Relaxed structures: I4/mmm Mn2Au(001) on Fm-3m ScAs(100)

5 cells of Mn2Au(001) on 4 of ScAs(100), with [120] along [011]; the film is strained by +4.6% and +4.6% in the plane and −5.1% along its normal. The learned potential PET-MAD placed the film on the substrate, for up to three pairs of terminations. DFT then relaxed up to 6 Å on each side of the interface, with the rest of the substrate held and the rest of the film rigid, and the same atoms of each slab alone.

The interface (20 As, 15 Au, 30 Mn and 20 Sc atoms), relaxed in r2SCAN+rVV10:
85
Lattice="7.7361 0 0 0 7.7361 0 0 0 38.4" pbc="T T F"
As 1.936 1.936 7.272
As 5.804 1.936 7.272
As 1.936 5.804 7.272
As 5.804 5.804 7.272
Sc 3.866 0.005 7.452
Sc 7.734 0.005 7.452
Sc 3.866 3.873 7.452
Sc 7.734 3.873 7.452
As 3.867 0.001 10.091
As 7.735 0.001 10.091
Sc 1.934 1.936 10.07
Sc 5.802 1.936 10.07
As 3.867 3.869 10.091
As 7.735 3.869 10.091
Sc 1.934 5.804 10.07
Sc 5.802 5.804 10.07
Sc 0 0 12.809
Sc 3.868 0 12.809
As 1.934 1.934 12.809
As 5.802 1.934 12.809
Sc 0 3.868 12.809
Sc 3.868 3.868 12.809
As 1.934 5.802 12.809
As 5.802 5.802 12.809
Sc 1.935 1.933 15.459
Sc 5.802 1.933 15.52
As 3.877 3.883 15.542
As 7.721 3.876 15.541
Sc 1.935 5.801 15.52
Sc 5.802 5.801 15.491
As 3.884 7.726 15.542
As 7.728 7.719 15.541
As 1.935 1.931 18.149
Sc 3.888 0.085 18.155
Sc 7.718 3.777 18.153
Sc 3.781 3.884 18.155
Sc 0.089 7.714 18.154
As 5.803 1.93 18.421
As 1.935 5.799 18.422
As 5.804 5.8 18.937
Mn 1.937 1.925 20.54
Mn 6.34 0.467 20.559
Mn 5.266 3.383 20.559
Mn 0.478 5.253 20.56
Mn 3.394 6.334 20.56
Mn 4.127 1.096 21.807
Mn 7.482 2.753 21.806
Mn 2.765 4.116 21.806
Mn 5.803 5.793 21.847
Mn 1.107 7.473 21.807
Au 6.534 0.414 23.232
Au 5.074 3.434 23.232
Au 0.426 5.063 23.232
Au 3.446 6.522 23.232
Au 1.937 1.925 23.26
Mn 4.235 1.138 24.574
Mn 7.373 2.71 24.574
Mn 2.722 4.224 24.574
Mn 5.804 5.792 24.552
Mn 1.15 7.361 24.573
Mn 6.578 0.377 25.97
Mn 1.936 1.924 25.97
Mn 5.031 3.471 25.97
Mn 0.389 5.018 25.97
Mn 3.483 6.566 25.97
Au 4.257 1.15 27.323
Au 7.351 2.698 27.323
Au 2.71 4.245 27.323
Au 5.804 5.792 27.323
Au 1.163 7.339 27.323
Mn 6.578 0.377 28.677
Mn 1.936 1.924 28.677
Mn 5.031 3.471 28.677
Mn 0.389 5.018 28.677
Mn 3.483 6.566 28.677
Mn 4.257 1.15 29.981
Mn 7.351 2.698 29.981
Mn 2.71 4.245 29.981
Mn 5.804 5.792 29.981
Mn 1.163 7.339 29.981
Au 6.578 0.377 31.334
Au 1.936 1.924 31.334
Au 5.031 3.471 31.334
Au 0.389 5.018 31.334
Au 3.483 6.566 31.334

The strained slab of I4/mmm Mn2Au(001) alone (15 Au and 30 Mn atoms), relaxed in r2SCAN+rVV10:
45
Lattice="7.7361 0 0 0 7.7361 0 0 0 24" pbc="T T F"
Mn 6.579 0.374 6.536
Mn 1.937 1.921 6.536
Mn 5.032 3.468 6.536
Mn 0.39 5.016 6.536
Mn 3.484 6.563 6.536
Mn 4.258 1.148 7.823
Mn 7.352 2.695 7.823
Mn 2.711 4.242 7.823
Mn 5.805 5.789 7.823
Mn 1.164 7.337 7.823
Au 6.579 0.374 9.253
Au 1.937 1.921 9.253
Au 5.032 3.468 9.253
Au 0.39 5.016 9.253
Au 3.484 6.563 9.253
Mn 4.258 1.147 10.583
Mn 7.352 2.695 10.583
Mn 2.711 4.242 10.583
Mn 5.805 5.789 10.583
Mn 1.163 7.336 10.583
Mn 6.579 0.374 11.976
Mn 1.937 1.921 11.976
Mn 5.032 3.468 11.976
Mn 0.39 5.016 11.976
Mn 3.484 6.563 11.976
Au 4.258 1.147 13.329
Au 7.352 2.695 13.329
Au 2.711 4.242 13.329
Au 5.805 5.789 13.329
Au 1.163 7.336 13.329
Mn 6.579 0.374 14.682
Mn 1.937 1.921 14.682
Mn 5.032 3.468 14.682
Mn 0.39 5.016 14.682
Mn 3.484 6.563 14.682
Mn 4.258 1.147 15.986
Mn 7.352 2.695 15.986
Mn 2.711 4.242 15.986
Mn 5.805 5.789 15.986
Mn 1.163 7.336 15.986
Au 6.579 0.374 17.34
Au 1.937 1.921 17.34
Au 5.032 3.468 17.34
Au 0.39 5.016 17.34
Au 3.484 6.563 17.34

The interface (20 As, 15 Au, 30 Mn and 20 Sc atoms), relaxed in r2SCAN+rVV10:
85
Lattice="7.7361 0 0 0 7.7361 0 0 0 38.4" pbc="T T F"
As 1.936 1.936 7.188
As 5.804 1.936 7.188
As 1.936 5.804 7.188
As 5.804 5.804 7.188
Sc 3.866 0.005 7.369
Sc 7.734 0.005 7.369
Sc 3.866 3.873 7.369
Sc 7.734 3.873 7.369
As 3.867 0.001 10.008
As 7.735 0.001 10.008
Sc 1.934 1.936 9.986
Sc 5.802 1.936 9.986
As 3.867 3.869 10.008
As 7.735 3.869 10.008
Sc 1.934 5.804 9.986
Sc 5.802 5.804 9.986
Sc 0 0 12.726
Sc 3.868 0 12.726
As 1.934 1.934 12.726
As 5.802 1.934 12.726
Sc 0 3.868 12.726
Sc 3.868 3.868 12.726
As 1.934 5.802 12.726
As 5.802 5.802 12.726
Sc 1.936 1.932 15.397
Sc 5.803 1.932 15.431
Sc 1.936 5.799 15.431
As 3.874 3.871 15.458
As 7.732 3.871 15.457
Sc 5.803 5.8 15.469
As 3.875 7.729 15.457
As 7.733 7.728 15.455
Sc 3.89 0.047 18.103
As 1.935 1.931 18.065
Sc 7.714 3.817 18.103
Sc 3.824 3.885 18.107
Sc 0.054 7.709 18.099
As 5.809 1.926 18.346
As 1.938 5.798 18.346
As 5.803 5.801 18.357
Au 1.967 1.913 20.545
Au 6.504 0.441 20.578
Au 5.151 3.376 20.573
Au 0.508 5.097 20.58
Au 3.442 6.448 20.571
Mn 5.838 5.771 21.721
Mn 4.19 1.106 21.797
Mn 7.47 2.711 21.796
Mn 2.773 4.136 21.801
Mn 1.169 7.417 21.792
Mn 3.506 6.542 23.249
Mn 6.604 0.369 23.252
Mn 1.966 1.908 23.259
Mn 5.068 3.445 23.25
Mn 0.429 5.006 23.253
Au 5.835 5.775 24.54
Au 4.284 1.132 24.562
Au 7.386 2.681 24.563
Au 2.742 4.224 24.564
Au 1.194 7.326 24.561
Mn 6.609 0.36 25.96
Mn 1.967 1.907 25.96
Mn 5.062 3.454 25.96
Mn 0.42 5.001 25.96
Mn 3.515 6.549 25.96
Mn 4.288 1.133 27.265
Mn 7.383 2.681 27.265
Mn 2.741 4.228 27.265
Mn 5.835 5.775 27.265
Mn 1.194 7.322 27.265
Au 6.609 0.36 28.618
Au 1.967 1.907 28.618
Au 5.062 3.454 28.618
Au 0.42 5.001 28.618
Au 3.515 6.549 28.618
Mn 4.288 1.133 29.971
Mn 7.383 2.681 29.971
Mn 2.741 4.228 29.971
Mn 5.835 5.775 29.971
Mn 1.194 7.322 29.971
Mn 6.609 0.36 31.275
Mn 1.967 1.907 31.275
Mn 5.062 3.454 31.275
Mn 0.42 5.001 31.275
Mn 3.515 6.549 31.275

The strained slab of I4/mmm Mn2Au(001) alone (15 Au and 30 Mn atoms), relaxed in r2SCAN+rVV10:
45
Lattice="7.7361 0 0 0 7.7361 0 0 0 24" pbc="T T F"
Au 6.609 0.362 6.678
Au 1.967 1.909 6.678
Au 5.062 3.456 6.678
Au 0.42 5.003 6.678
Au 3.515 6.55 6.678
Mn 4.288 1.135 7.854
Mn 7.383 2.682 7.854
Mn 2.741 4.229 7.854
Mn 5.835 5.777 7.854
Mn 1.194 7.324 7.854
Mn 6.609 0.361 9.325
Mn 1.967 1.908 9.325
Mn 5.062 3.456 9.325
Mn 0.42 5.003 9.325
Mn 3.514 6.55 9.325
Au 4.288 1.135 10.623
Au 7.383 2.682 10.623
Au 2.741 4.229 10.623
Au 5.835 5.777 10.623
Au 1.194 7.324 10.623
Mn 6.609 0.361 12.024
Mn 1.967 1.908 12.024
Mn 5.062 3.456 12.024
Mn 0.42 5.003 12.024
Mn 3.514 6.55 12.024
Mn 4.288 1.135 13.329
Mn 7.383 2.682 13.329
Mn 2.741 4.229 13.329
Mn 5.835 5.777 13.329
Mn 1.194 7.324 13.329
Au 6.609 0.361 14.682
Au 1.967 1.908 14.682
Au 5.062 3.456 14.682
Au 0.42 5.003 14.682
Au 3.514 6.55 14.682
Mn 4.288 1.135 16.035
Mn 7.383 2.682 16.035
Mn 2.741 4.229 16.035
Mn 5.835 5.777 16.035
Mn 1.194 7.324 16.035
Mn 6.609 0.361 17.34
Mn 1.967 1.908 17.34
Mn 5.062 3.456 17.34
Mn 0.42 5.003 17.34
Mn 3.514 6.55 17.34
